Relaxed surfaces of Hf3Sc3N5 (Cm)

Miller indices refer to the conventional cell with roughly a = 5.5 Å, b = 9.6 Å, c = 5.5 Å, beta = 109.6°. A slab's termination, or an adsorbate's site, needn't be the most stable one. Unless it was free, the lattice is the bulk crystal's, which may come from another functional.

A (131) slab (15 Hf, 25 N and 15 Sc atoms), relaxed in r2SCAN with the first 11 atoms held:
55
Lattice="7.1399 0 0 2.8699 8.5854 0 0 0 24.1673" pbc="T T F"
Hf 5.035 7.881 12.014
N 7.144 0.019 12.073
N 2.84 1.422 12.064
Hf 7.825 2.066 12.07
N 5.722 2.862 12.09
Sc 3.642 3.531 12.053
Hf 6.382 5.045 12.095
N 4.308 5.72 12.08
Sc 9.321 6.535 12.072
N 7.137 7.145 12.061
Sc 4.971 0.701 12.153
N 5.658 2.838 7.51
N 7.19 7.17 7.523
N 9.965 8.559 7.512
Hf 5.028 0.723 7.565
N 2.898 1.448 7.553
Sc 7.807 2.125 7.636
N 1.453 4.312 7.585
Sc 6.516 4.953 7.583
Sc 5.057 7.983 7.617
Hf 3.563 3.469 7.657
Hf 9.217 6.508 7.654
N 0.727 2.138 9.805
Sc 5.766 2.95 9.847
N 3.569 3.557 9.768
Hf 8.57 4.297 9.788
N 6.437 5.026 9.791
N 9.275 6.436 9.765
Hf 7.115 7.083 9.835
N 5.012 7.873 9.816
Sc 2.93 8.563 9.82
Hf 2.787 1.458 9.852
Sc 4.279 5.715 9.894
Hf 7.132 0.025 14.333
Sc 2.863 1.511 14.291
N 7.847 2.136 14.349
Hf 5.753 2.877 14.272
N 6.413 5.011 14.348
Hf 4.277 5.675 14.303
Sc 7.215 7.097 14.28
N 5.001 0.699 14.363
N 3.575 3.595 14.366
Sc 8.547 4.273 14.383
N 2.152 6.437 14.354
Hf 4.936 0.612 16.484
Sc 0.809 2.069 16.533
Hf 3.502 3.614 16.517
Sc 6.463 5.126 16.526
Hf 2.201 6.458 16.462
N 2.905 1.444 16.623
N 1.486 4.293 16.59
N 4.271 5.692 16.64
N 7.163 7.185 16.58
Sc 4.966 7.853 16.642
N 9.97 8.572 16.639

A (10-1) slab (15 Hf, 25 N and 15 Sc atoms), relaxed in r2SCAN with the first 11 atoms held:
55
Lattice="6.3909 0 0 0 9.5666 0 0 0 24.239" pbc="T T F"
Sc 6.386 0 12.026
N 1.612 1.602 12.125
N 4.775 1.592 12.141
Sc 0.039 3.119 12.149
Hf 3.166 3.132 12.108
N 1.595 4.783 12.107
Sc 0.039 6.448 12.149
Hf 3.166 6.434 12.108
N 1.612 7.965 12.125
N 4.775 7.974 12.141
Hf 3.188 0 12.213
Sc 3.161 0 7.558
N 1.56 1.606 7.551
N 4.829 1.607 7.594
N 4.848 4.783 7.58
N 1.56 7.961 7.551
N 4.829 7.96 7.594
Sc 3.248 3.101 7.672
Hf 6.335 3.123 7.686
Hf 6.335 6.444 7.686
Sc 3.248 6.466 7.672
Hf 0.011 0 7.751
N 6.372 0 9.849
N 0.011 3.177 9.833
Sc 4.774 4.783 9.802
N 0.011 6.39 9.833
Hf 1.596 1.622 9.864
Sc 4.821 1.656 9.914
N 3.182 3.186 9.852
N 3.182 6.381 9.852
Hf 1.596 7.944 9.864
Sc 4.821 7.911 9.914
Hf 1.606 4.783 9.951
Sc 1.605 4.783 14.289
N 3.181 0 14.377
Sc 1.644 1.645 14.384
Hf 4.751 1.631 14.359
N 3.204 3.179 14.408
N 6.371 3.187 14.436
Hf 4.77 4.783 14.443
N 3.204 6.387 14.408
N 6.371 6.38 14.436
Sc 1.644 7.922 14.384
Hf 4.751 7.935 14.359
Hf 6.348 3.1 16.549
Hf 6.348 6.467 16.549
Hf 0.008 0 16.61
Sc 3.167 0 16.555
Sc 3.246 3.109 16.616
N 4.812 4.783 16.639
Sc 3.246 6.457 16.616
N 1.539 1.604 16.704
N 4.827 1.606 16.675
N 1.539 7.963 16.704
N 4.827 7.96 16.675
